Relaxed surfaces of Sn4HfTa3S8 (P63/mmc)

Miller indices refer to the conventional cell with roughly a = 6.7 Å, c = 17.4 Å. A slab's termination, or an adsorbate's site, needn't be the most stable one. Unless it was free, the lattice is the bulk crystal's, which may come from another functional.

A (0001) slab (2 Hf, 16 S, 8 Sn and 6 Ta atoms), relaxed in r2SCAN+rVV10 with the first 12 atoms held:
32
Lattice="6.6965 0 0 -3.3482 5.7993 0 0 0 29.6009" pbc="T T F"
Sn 0 0 13.411
Sn 3.348 0 13.411
Sn -1.674 2.9 13.411
Sn 1.674 2.9 13.411
S 0 0 16.216
S 3.348 0.035 16.19
S 1.705 2.882 16.19
S 4.992 2.882 16.19
Ta 1.681 0.97 17.756
Ta 5.016 0.97 17.756
Hf 0 3.866 17.756
Ta 3.348 3.858 17.756
S -1.64 2.919 7.486
S 1.64 2.919 7.486
S 0 5.76 7.486
S 0 0 7.553
Hf 3.348 1.933 9.011
Ta 0 1.993 9.047
Ta -1.623 4.803 9.047
Ta 1.623 4.803 9.047
S 0 0 10.572
S -1.653 2.912 10.629
S 1.653 2.912 10.629
S 0 5.775 10.629
S 0 0 19.289
S 3.348 0.032 19.326
S 1.702 2.884 19.326
S 4.995 2.884 19.326
Sn 0 0 21.901
Sn 3.348 0.034 21.924
Sn 1.704 2.883 21.924
Sn 4.993 2.883 21.924
